Relaxed surfaces of CsTi28B32N8O8 (R-3m)

Miller indices refer to the conventional cell with roughly a = 6.0 Å, c = 74.7 Å. A slab's termination, or an adsorbate's site, needn't be the most stable one. Unless it was free, the lattice is the bulk crystal's, which may come from another functional.

A (10-14) slab (96 B, 3 Cs, 24 N, 24 O and 84 Ti atoms), relaxed in r2SCAN+rVV10 with the first 134 atoms held:
231
Lattice="6.0072 0 0 0 25.8503 0 0 0 33.9726" pbc="T T F"
Ti 0 3.105 12.792
Ti 3.004 3.105 12.792
Ti 0 9.02 12.935
Ti 3.004 9.065 12.932
Ti 1.503 18.932 12.884
Ti 4.504 18.932 12.884
B 1.502 4.864 13.202
B 4.506 4.864 13.202
B 0 20.727 13.283
B 3.004 20.727 13.284
B 1.502 24.066 13.254
B 4.505 24.066 13.254
O 1.495 10.214 13.516
O 4.512 10.214 13.516
Ti 0 0 13.657
Ti 3.004 0 13.657
Cs 0 12.925 13.657
O 1.495 15.636 13.798
O 4.512 15.636 13.798
B 0 5.123 14.03
B 3.004 5.123 14.03
B 1.502 1.785 14.06
B 4.505 1.785 14.06
B 1.502 20.986 14.112
B 4.506 20.986 14.112
Ti 1.503 6.918 14.429
Ti 4.504 6.918 14.429
Ti 0 16.83 14.378
Ti 3.004 16.786 14.381
Ti 0 22.745 14.521
Ti 3.004 22.745 14.521
B 0 2.012 14.896
B 3.004 2.012 14.896
N 0 8.361 14.928
N 3.004 8.365 14.922
N 1.506 18.181 14.89
N 4.501 18.181 14.89
B 1.502 24.536 14.923
B 4.505 24.536 14.923
Ti 1.502 3.803 15.297
Ti 4.505 3.803 15.297
Ti 0 19.634 15.388
Ti 3.004 19.63 15.388
Ti 1.509 9.722 15.453
Ti 4.498 9.722 15.453
B 0 5.563 15.707
B 3.004 5.562 15.708
B 1.502 21.425 15.789
B 4.505 21.425 15.789
B 0 24.764 15.759
B 3.004 24.764 15.759
O 0 10.909 16.01
O 3.004 10.9 16.021
Ti 1.502 0.698 16.162
Ti 4.505 0.698 16.162
O 0 16.346 16.304
O 3.004 16.337 16.315
B 1.502 5.821 16.535
B 4.505 5.821 16.535
B 0 2.483 16.565
B 3.004 2.483 16.565
B 0 21.684 16.617
B 3.004 21.684 16.617
Ti 0 7.617 16.937
Ti 3.004 7.612 16.937
Ti 1.494 17.524 16.871
Ti 4.513 17.524 16.871
Ti 1.501 23.443 17.027
Ti 4.506 23.443 17.027
B 1.502 2.71 17.402
B 4.505 2.71 17.402
N 1.498 9.065 17.435
N 4.51 9.065 17.435
N 0 18.881 17.403
N 3.004 18.885 17.397
B 0 25.235 17.428
B 3.004 25.234 17.428
Ti 0 4.501 17.804
Ti 3.004 4.501 17.803
Ti 3.004 10.416 17.947
Ti 0 10.461 17.943
Ti 1.501 20.328 17.896
Ti 4.507 20.328 17.896
B 1.502 6.26 18.213
B 4.505 6.26 18.213
B 0 22.123 18.295
B 3.004 22.123 18.295
B 1.502 25.462 18.265
B 4.505 25.462 18.265
O 1.508 11.61 18.527
O 4.499 11.61 18.527
Ti 0 1.396 18.668
Ti 3.004 1.396 18.668
Cs 3.004 14.321 18.668
O 1.508 17.032 18.809
O 4.499 17.032 18.809
B 0 6.519 19.041
B 3.004 6.519 19.041
B 1.502 3.181 19.071
B 4.505 3.181 19.071
B 1.502 22.382 19.123
B 4.505 22.382 19.123
Ti 1.501 8.314 19.441
Ti 4.507 8.314 19.441
Ti 0 18.182 19.393
Ti 3.004 18.226 19.39
Ti 0 24.141 19.533
Ti 3.004 24.141 19.533
B 1.502 0.082 19.934
B 4.505 0.082 19.934
B 0 3.408 19.908
B 3.004 3.408 19.908
N 0 9.761 19.933
N 3.004 9.757 19.939
N 1.498 19.577 19.902
N 4.51 19.577 19.902
Ti 1.501 5.199 20.309
Ti 4.506 5.199 20.309
Ti 0 21.026 20.399
Ti 3.004 21.03 20.4
Ti 1.494 11.118 20.465
Ti 4.513 11.118 20.465
B 0 6.958 20.719
B 3.004 6.959 20.719
B 0 0.309 20.771
B 3.004 0.309 20.771
B 1.502 22.821 20.801
B 4.505 22.821 20.801
O 0 12.296 21.032
O 3.004 12.305 21.022
Ti 1.502 2.094 21.174
Ti 4.505 2.094 21.174
O 0 17.733 21.326
O 3.004 17.742 21.315
B 1.502 3.631 8.432
B 4.505 3.631 8.432
O 1.512 14.574 8.775
O 4.495 14.574 8.775
B 0 3.74 8.938
B 3.004 3.741 8.939
Ti 0 15.426 9.446
Ti 1.503 5.567 9.541
Ti 4.504 5.567 9.541
Ti 3.004 15.559 9.451
N 0 6.978 9.86
N 3.004 6.981 9.862
N 1.503 16.945 9.886
N 4.504 16.945 9.886
Cs 3.004 12.183 10.048
Ti 1.502 2.429 10.295
Ti 4.505 2.429 10.295
Ti 0 18.262 10.467
Ti 3.004 18.285 10.471
Ti 1.491 8.184 10.568
Ti 4.516 8.184 10.568
B 0 4.171 10.684
B 3.004 4.171 10.684
B 1.501 19.975 10.809
B 4.506 19.975 10.809
O 0 9.49 10.978
O 3.004 9.482 10.977
O 3.004 14.973 11.235
O 0 14.943 11.254
Ti 1.502 25.175 11.27
Ti 4.505 25.175 11.27
B 0 1.053 11.513
B 3.004 1.053 11.513
B 1.502 4.415 11.52
B 4.505 4.415 11.52
B 0 20.394 11.456
B 3.004 20.398 11.454
Ti 1.503 16.224 11.877
Ti 4.505 16.224 11.877
Ti 0 6.193 11.964
Ti 3.004 6.197 11.965
Ti 1.501 22.011 12.057
Ti 4.506 22.011 12.057
B 1.502 1.313 12.353
B 4.505 1.313 12.353
N 1.506 7.647 12.441
N 4.501 7.647 12.441
N 0 17.544 12.384
N 3.004 17.542 12.388
B 0 23.835 12.382
B 3.004 23.835 12.382
B 0 3.886 21.601
B 3.004 3.886 21.601
B 1.502 7.241 21.564
B 4.506 7.241 21.564
B 0 23.054 21.636
B 3.004 23.055 21.636
Ti 0 9.047 21.838
Ti 3.004 9.045 21.838
Ti 1.501 19 21.774
Ti 4.506 19 21.774
Ti 1.502 24.811 22.018
Ti 4.506 24.811 22.018
B 1.502 4.131 22.444
B 4.505 4.131 22.444
N 1.503 10.342 22.383
N 4.504 10.342 22.383
B 0 0.739 22.469
B 3.004 0.738 22.469
N 0 20.239 22.46
N 3.004 20.239 22.46
Ti 0 5.9 22.758
Ti 3.004 5.9 22.758
Ti 1.502 21.684 22.785
Ti 4.505 21.684 22.785
Ti 0 11.86 22.875
Ti 3.004 11.855 22.868
B 1.502 0.941 23.333
B 4.505 0.941 23.333
B 0 23.384 23.411
B 3.004 23.383 23.411
O 1.503 12.653 23.588
O 4.504 12.653 23.588
Ti 0 2.769 23.692
Ti 3.004 2.769 23.692
B 1.502 23.734 24.096
B 4.505 23.734 24.096
B 1.502 4.668 24.169
B 4.505 4.668 24.169
Ti 0 25.375 24.492
Ti 3.004 25.375 24.493
B 0 4.752 24.701
B 3.004 4.753 24.701
B 1.502 1.35 25.089
B 4.505 1.35 25.089
B 3.004 1.55 25.574
B 0 1.551 25.574

A (01-15) slab (96 B, 3 Cs, 24 N, 24 O and 84 Ti atoms), relaxed in r2SCAN+rVV10 with the first 131 atoms held:
231
Lattice="6.0072 0 0 3.0036 26.3686 0 0 0 33.3112" pbc="T T F"
Ti 4.513 15.985 12.394
Ti 7.501 15.985 12.394
B 3.004 3.996 12.814
B 6.007 3.996 12.815
O 3.004 9.331 12.828
O 6.007 9.317 12.831
N 1.506 7.004 12.946
N 4.501 7.004 12.946
Ti 1.502 2.189 13.103
Ti 4.505 2.189 13.103
B 4.505 23.421 13.151
B 7.509 23.421 13.151
B 3.004 0.381 13.392
B 6.007 0.381 13.392
Ti 3.004 21.614 13.44
Ti 6.007 21.614 13.44
N 3.004 16.803 13.601
N 6.007 16.797 13.604
O 4.499 14.476 13.705
O 7.516 14.476 13.705
B 4.505 19.806 13.729
B 7.509 19.806 13.729
Ti 6.007 7.822 14.137
B 1.502 0.091 14.209
B 4.505 0.091 14.209
Ti 1.503 5.243 14.166
Ti 4.504 5.243 14.166
Ti 3.004 7.86 14.16
B 3.004 3.4 14.443
B 6.007 3.4 14.443
Ti 3.004 24.658 14.5
Ti 6.007 24.658 14.5
B 3.004 19.547 14.557
B 6.007 19.547 14.556
Ti 6.007 15.087 14.84
Ti 4.507 17.704 14.834
Ti 7.508 17.704 14.834
B 4.505 22.857 14.791
B 7.509 22.857 14.791
Ti 3.004 15.125 14.862
B 1.502 3.141 15.271
B 4.505 3.141 15.271
O 1.495 8.472 15.295
O 4.512 8.472 15.295
N 6.007 6.144 15.399
N 3.004 6.151 15.396
Ti 3.004 1.333 15.56
Ti 6.007 1.333 15.56
B 3.004 22.566 15.608
B 6.007 22.566 15.608
B 4.505 25.894 15.849
B 7.509 25.894 15.849
Ti 4.506 20.759 15.897
Ti 7.509 20.759 15.897
N 4.51 15.944 16.054
N 7.505 15.944 16.054
O 3.004 13.63 16.169
O 6.007 13.616 16.172
B 3.004 18.951 16.185
B 6.007 18.951 16.185
Ti 3.004 4.384 16.622
Ti 6.007 4.387 16.625
Ti 1.509 6.962 16.606
Ti 4.498 6.962 16.606
B 3.004 25.604 16.665
B 6.007 25.604 16.666
B 1.502 2.545 16.9
B 4.505 2.545 16.9
Cs 6.007 10.618 16.956
B 4.505 18.692 17.013
B 7.509 18.692 17.013
Ti 4.505 23.803 16.956
Ti 7.509 23.803 16.956
B 3.004 22.001 17.247
B 6.007 22.002 17.248
Ti 4.498 14.274 17.307
Ti 7.516 14.274 17.307
Ti 6.007 16.85 17.288
Ti 3.004 16.853 17.291
B 3.004 2.285 17.728
B 6.007 2.285 17.728
O 3.004 7.606 17.744
O 6.007 7.62 17.741
N 1.498 5.293 17.859
N 4.51 5.293 17.859
Ti 1.501 0.478 18.016
Ti 4.506 0.478 18.016
B 4.505 21.711 18.064
B 7.509 21.711 18.064
B 3.004 25.039 18.305
B 6.007 25.039 18.305
Ti 3.004 19.903 18.353
Ti 6.007 19.903 18.353
N 3.004 15.086 18.517
N 6.007 15.092 18.514
O 1.495 12.765 18.618
O 4.512 12.765 18.618
B 4.505 18.096 18.642
B 7.509 18.096 18.642
Ti 1.501 3.532 19.079
Ti 4.507 3.532 19.079
Ti 3.004 6.111 19.05
Ti 6.007 6.149 19.073
B 4.505 24.749 19.122
B 7.509 24.749 19.122
B 3.004 1.69 19.356
B 6.007 1.69 19.357
Ti 3.004 22.947 19.413
Ti 6.007 22.947 19.413
B 3.004 17.836 19.469
B 6.007 17.836 19.47
Ti 4.504 15.994 19.747
Ti 7.51 15.994 19.747
B 4.505 21.146 19.704
B 7.509 21.146 19.704
Ti 3.004 13.377 19.753
Ti 6.007 13.415 19.776
B 1.502 1.43 20.184
B 4.505 1.43 20.184
O 1.508 6.761 20.208
O 4.499 6.761 20.208
N 3.004 4.434 20.312
N 6.007 4.44 20.309
B 3.004 20.855 20.521
B 6.007 20.856 20.521
Ti 3.004 25.991 20.473
Ti 6.007 25.991 20.473
Ti 4.505 19.048 20.81
Ti 7.509 19.048 20.81
B 4.505 24.184 20.762
B 7.509 24.184 20.762
Ti 1.502 3.847 8.277
Ti 4.506 3.847 8.277
B 3.004 2.204 8.5
B 6.007 2.205 8.5
O 4.503 16.439 8.92
O 7.511 16.439 8.92
B 1.502 1.779 9.166
B 4.505 1.779 9.166
Ti 1.502 6.905 9.437
Ti 4.505 6.905 9.437
B 3.004 5.115 9.508
B 6.007 5.114 9.507
Ti 3.004 26.357 9.605
Ti 6.007 26.358 9.606
B 4.505 24.688 9.894
B 7.509 24.688 9.894
Ti 3.004 16.696 9.965
Ti 6.007 16.706 9.959
B 1.502 4.823 10.344
B 4.505 4.823 10.344
N 3.004 7.885 10.441
N 6.007 7.882 10.441
B 3.004 24.257 10.564
B 6.007 24.257 10.564
Ti 6.007 3.05 10.664
Ti 3.004 3.05 10.664
B 1.502 1.22 10.893
B 4.505 1.22 10.893
Ti 4.505 22.457 11.016
Ti 7.509 22.457 11.016
O 3.004 15.278 11.218
O 6.007 15.301 11.21
N 4.503 17.608 11.222
N 7.512 17.608 11.222
B 3.004 20.788 11.296
B 6.007 20.786 11.295
B 3.004 0.939 11.73
B 6.007 0.94 11.73
Ti 3.004 6.053 11.709
Ti 6.007 6.051 11.707
Ti 1.493 8.498 11.722
Ti 4.515 8.498 11.722
B 1.502 4.246 11.999
B 4.505 4.246 11.999
B 4.505 20.396 12.01
B 7.509 20.396 12.01
Ti 4.506 25.519 12.06
Ti 7.509 25.519 12.06
B 3.004 23.704 12.299
B 6.007 23.704 12.299
Ti 3.004 18.563 12.352
Ti 6.007 18.565 12.354
Cs 3.004 12.295 12.454
N 4.501 14.278 20.946
N 7.514 14.278 20.946
O 3.004 11.931 21.116
O 6.007 11.938 21.119
B 3.004 17.279 21.122
B 6.007 17.279 21.122
Ti 1.495 5.238 21.484
Ti 4.512 5.238 21.484
Cs 3.004 8.945 21.474
B 3.004 23.807 21.531
B 6.007 23.807 21.531
Ti 3.004 2.728 21.567
Ti 6.007 2.727 21.565
Ti 4.505 22.131 21.815
Ti 7.509 22.131 21.815
B 1.502 0.807 21.911
B 4.505 0.807 21.911
B 4.506 17.042 21.97
B 7.509 17.042 21.97
Ti 1.493 12.777 22.194
Ti 4.514 12.777 22.194
Ti 3.004 15.205 22.169
Ti 6.007 15.208 22.172
B 3.004 20.349 22.289
B 6.007 20.348 22.288
B 3.004 0.639 22.425
B 6.007 0.641 22.425
N 1.504 3.646 22.683
N 4.503 3.646 22.683
O 3.004 5.971 22.667
O 6.007 5.95 22.673
B 4.505 19.929 22.957
B 7.509 19.929 22.957
Ti 3.004 18.253 23.246
Ti 6.007 18.253 23.247
N 3.004 13.383 23.466
N 6.007 13.388 23.466
B 4.506 16.489 23.688
B 7.509 16.489 23.688
Ti 3.004 4.581 23.934
Ti 6.007 4.572 23.938
B 3.004 16.09 24.36
B 6.007 16.091 24.361
Ti 4.504 14.411 24.46
Ti 7.511 14.411 24.46
O 1.504 4.848 24.973
O 4.503 4.848 24.973

A (11-23) slab (128 B, 4 Cs, 32 N, 32 O and 112 Ti atoms), relaxed in r2SCAN+rVV10 with the first 113 atoms held:
308
Lattice="10.4048 0 0 -1.7341 25.0828 0 0 0 28.3646" pbc="T T F"
B -0.867 25.058 12.139
B 2.601 25.064 12.139
B 4.335 25.058 12.139
B 7.804 25.064 12.139
Ti 2.601 1.582 12.332
Ti 7.804 1.581 12.333
O 3.468 13.49 12.256
O 8.663 13.478 12.255
Ti 0 14.422 12.369
Ti 5.194 14.465 12.374
B 0.867 3.182 12.526
B 4.335 3.155 12.522
B 6.069 3.182 12.525
B 9.538 3.155 12.522
N 1.729 15.621 12.513
N 6.937 15.626 12.514
Ti 2.602 4.792 12.718
Ti 7.804 4.792 12.721
Ti 3.468 16.878 12.665
Ti 8.672 16.874 12.664
N 4.333 6.045 12.867
N 9.535 6.044 12.875
B 0 18.484 12.858
B 1.734 18.511 12.862
B 5.202 18.484 12.858
B 6.937 18.511 12.862
Ti 0.863 7.202 13.003
Ti 6.065 7.2 13.018
O 2.597 8.187 13.136
O 7.8 8.189 13.123
Ti 3.468 20.085 13.052
Ti 8.671 20.084 13.051
B 0 21.691 13.245
B 1.734 21.685 13.245
B 5.202 21.69 13.245
B 6.937 21.685 13.245
Ti 3.468 23.284 13.437
Ti 8.671 23.284 13.437
B 0 24.884 13.63
B 1.734 24.878 13.63
B 5.202 24.884 13.63
B 6.937 24.878 13.63
O 6.073 13.299 13.739
Ti 0 1.402 13.823
Ti 5.202 1.401 13.823
O 0.871 13.297 13.752
Ti 2.606 14.286 13.857
Ti 7.808 14.284 13.872
B 1.734 2.975 14.013
B 3.468 3.002 14.016
B 6.936 2.975 14.013
B 8.671 3.002 14.016
N -0.865 15.442 14
N 4.338 15.441 14.008
Ti -0.001 4.612 14.211
Ti 5.202 4.608 14.21
Ti 0.866 16.694 14.154
Ti 6.069 16.694 14.157
B 2.601 18.304 14.349
B 7.804 18.304 14.349
N 1.734 5.86 14.361
N 6.941 5.865 14.362
B -0.867 18.331 14.353
B 4.335 18.331 14.353
Ti 3.477 7.021 14.501
Ti 8.671 7.064 14.506
Ti 0.867 19.905 14.542
Ti 6.069 19.904 14.543
O 0.008 8.008 14.62
O 5.202 7.996 14.619
B -0.867 21.505 14.736
B 2.601 21.511 14.736
B 4.335 21.505 14.736
B 7.804 21.511 14.736
Cs 1.734 10.563 14.928
Ti 0.867 23.105 14.928
Ti 6.069 23.105 14.928
B -0.867 24.698 15.121
B 2.601 24.704 15.121
B 4.335 24.698 15.121
B 7.804 24.704 15.121
O 3.461 13.118 15.237
O 8.671 13.13 15.238
Ti 2.601 1.222 15.315
Ti 7.804 1.222 15.314
Ti -0.009 14.105 15.356
Ti 5.202 14.062 15.35
B 0.867 2.822 15.507
B 4.335 2.795 15.504
B 6.069 2.822 15.507
B 9.538 2.795 15.504
N 1.734 15.267 15.496
N 6.932 15.262 15.495
Ti 3.47 16.514 15.646
Ti 8.671 16.518 15.647
Ti 2.602 4.432 15.703
Ti 7.804 4.432 15.7
N 9.535 5.686 15.849
B 0 18.124 15.84
B 5.202 18.124 15.84
B 1.734 18.151 15.844
B 6.937 18.151 15.844
N 4.333 5.685 15.857
Ti 0.863 6.84 16
Ti 6.065 6.842 15.985
Ti 3.469 19.725 16.033
Ti 8.671 19.725 16.033
O 2.597 7.829 16.105
O 7.8 7.828 16.118
B 0 21.331 16.227
B 1.734 21.325 16.227
B 5.202 21.331 16.227
B 6.936 21.325 16.227
Ti 0.92 17.506 8.322
Ti 6.124 17.505 8.319
B -0.897 18.916 8.391
B 2.619 18.933 8.396
B 4.305 18.914 8.39
B 7.822 18.932 8.396
N 2.001 6.565 8.541
N 7.199 6.565 8.548
O 5.154 8.553 8.632
Ti 0.848 20.649 8.555
Ti 6.049 20.648 8.555
O -0.058 8.579 8.666
Ti 3.511 7.69 8.837
Ti 8.72 7.665 8.836
B -0.897 22.219 8.755
B 2.628 22.211 8.76
B 4.305 22.22 8.755
B 7.83 22.211 8.76
Ti 0.868 23.84 8.924
Ti 6.069 23.84 8.924
B 4.367 0.345 9.149
B 9.569 0.345 9.149
B 0.842 0.346 9.159
B 6.045 0.346 9.159
Ti 2.614 1.934 9.315
Ti 7.815 1.934 9.315
O 3.637 13.919 9.302
O 8.87 13.857 9.346
B 9.584 3.516 9.549
N 1.716 16.046 9.482
N 6.921 16.037 9.47
B 0.84 3.536 9.558
B 4.384 3.52 9.55
B 6.042 3.537 9.56
Ti -0.019 14.895 9.571
Ti 5.193 14.861 9.574
Ti 2.589 5.121 9.707
Ti 7.783 5.12 9.712
Ti 0.901 7.48 9.833
Ti 6.09 7.517 9.817
Ti 3.426 17.275 9.757
Ti 8.63 17.276 9.755
B 0 18.871 9.867
B 1.728 18.923 9.877
B 5.202 18.87 9.866
B 6.93 18.921 9.876
N 4.315 6.396 9.955
N 9.521 6.374 9.95
Ti 3.47 20.451 10.004
Ti 8.672 20.451 10.004
O 2.582 8.555 10.181
O 7.812 8.578 10.179
B -0.001 22.063 10.217
B 1.729 22.063 10.215
B 5.201 22.063 10.217
B 6.931 22.063 10.215
Cs -0.249 11.033 10.401
Ti 3.468 23.651 10.408
Ti 8.67 23.651 10.407
B 1.738 0.162 10.612
B 3.471 0.165 10.612
B 6.94 0.162 10.612
B 8.673 0.165 10.612
Ti 2.637 14.633 10.704
Ti 7.828 14.658 10.708
Ti 0.005 1.756 10.816
Ti 5.207 1.757 10.816
O 0.919 13.676 10.758
O 6.121 13.669 10.766
B 1.735 3.305 11.003
B 6.937 3.304 11.005
B 3.475 3.358 11.007
B 8.677 3.356 11.007
N -0.856 15.832 11.043
N 4.346 15.832 11.032
Ti 0.008 4.941 11.236
Ti 5.211 4.949 11.236
Ti 0.865 17.092 11.22
Ti 6.067 17.095 11.217
N 1.753 6.168 11.363
N 6.954 6.169 11.364
B -0.867 18.721 11.376
B 2.601 18.675 11.367
B 4.336 18.72 11.376
B 7.803 18.675 11.367
Ti 8.701 7.346 11.612
Ti 3.5 7.387 11.612
O 5.224 8.319 11.646
Ti 0.866 20.281 11.559
Ti 6.068 20.28 11.558
O 0.017 8.327 11.653
B -0.865 21.879 11.735
B 2.598 21.87 11.734
B 4.337 21.879 11.735
B 7.8 21.87 11.734
Ti 0.868 23.466 11.94
Ti 6.07 23.466 11.94
Cs 6.448 10.903 12.072
Ti 3.467 22.923 16.426
Ti 8.67 22.923 16.426
B -0.002 24.511 16.631
B 1.738 24.519 16.632
B 5.201 24.51 16.631
B 6.94 24.519 16.632
O 0.85 12.983 16.705
O 6.051 12.979 16.71
Ti 0.002 1.026 16.808
Ti 5.204 1.025 16.808
Ti 2.56 13.941 16.759
Ti 7.782 13.958 16.751
B 1.734 2.587 16.99
B 3.469 2.632 16.999
B 6.936 2.586 16.989
B 8.672 2.631 16.999
N -0.883 15.137 16.999
N 4.32 15.134 16.996
Ti 5.204 4.212 17.148
Ti 0.859 16.359 17.129
Ti 6.061 16.361 17.127
Ti 0.003 4.21 17.151
N 1.725 5.479 17.336
N 6.927 5.469 17.328
B 2.596 17.946 17.359
B 7.798 17.948 17.359
B -0.867 18.001 17.361
B 4.335 17.999 17.363
O -0.048 7.621 17.603
O 5.162 7.635 17.604
Ti 0.863 19.549 17.55
Ti 6.065 19.55 17.551
Ti 3.435 6.693 17.664
Ti 8.651 6.652 17.652
Cs 6.859 10.236 17.72
B -0.871 21.144 17.754
B 2.599 21.141 17.754
B 4.331 21.144 17.754
B 7.802 21.141 17.754
Ti 0.868 22.738 17.958
Ti 6.07 22.738 17.959
B -0.866 24.326 18.149
B 4.336 24.326 18.149
O 3.474 12.752 18.172
O 8.66 12.751 18.191
B 2.606 24.326 18.151
B 7.809 24.326 18.151
Ti 2.6 0.856 18.362
Ti 7.802 0.855 18.362
N 1.756 14.909 18.411
N 6.951 14.929 18.415
B 0.869 2.437 18.5
B 4.342 2.384 18.489
B 6.07 2.435 18.5
B 9.544 2.384 18.49
Ti -0.021 13.757 18.544
Ti 5.174 13.782 18.518
Ti 2.645 4.033 18.608
Ti 7.847 4.029 18.61
Ti 3.488 16.173 18.656
Ti 8.695 16.181 18.652
Ti 0.875 6.447 18.795
Ti 6.086 6.426 18.789
B 0.028 17.77 18.806
B 1.686 17.783 18.815
B 5.231 17.768 18.805
B 6.89 17.787 18.816
N 4.356 5.265 18.881
N 9.556 5.266 18.894
O 7.617 7.431 19.027
O 2.436 7.381 19.068
Ti 3.455 19.372 19.051
Ti 8.659 19.372 19.051
B 0.026 20.96 19.207
B 1.703 20.962 19.216
B 5.228 20.96 19.207
B 6.905 20.961 19.217
Ti 3.468 22.549 19.442
Ti 8.671 22.549 19.442
Ti 2.565 13.612 19.529
Ti 7.755 13.649 19.537
B 0.031 24.169 19.611
B 1.708 24.178 19.606
B 5.233 24.17 19.611
B 6.91 24.178 19.606
O 6.137 12.706 19.674
O 0.915 12.762 19.748
Ti 0.021 0.658 19.811
Ti 5.222 0.658 19.811
N 4.079 14.728 19.812
N 9.282 14.743 19.81
B 1.765 2.393 19.976
B 3.451 2.376 19.97
B 6.967 2.392 19.976
B 8.653 2.374 19.971
Ti -0.054 3.799 20.048
Ti 5.149 3.802 20.044
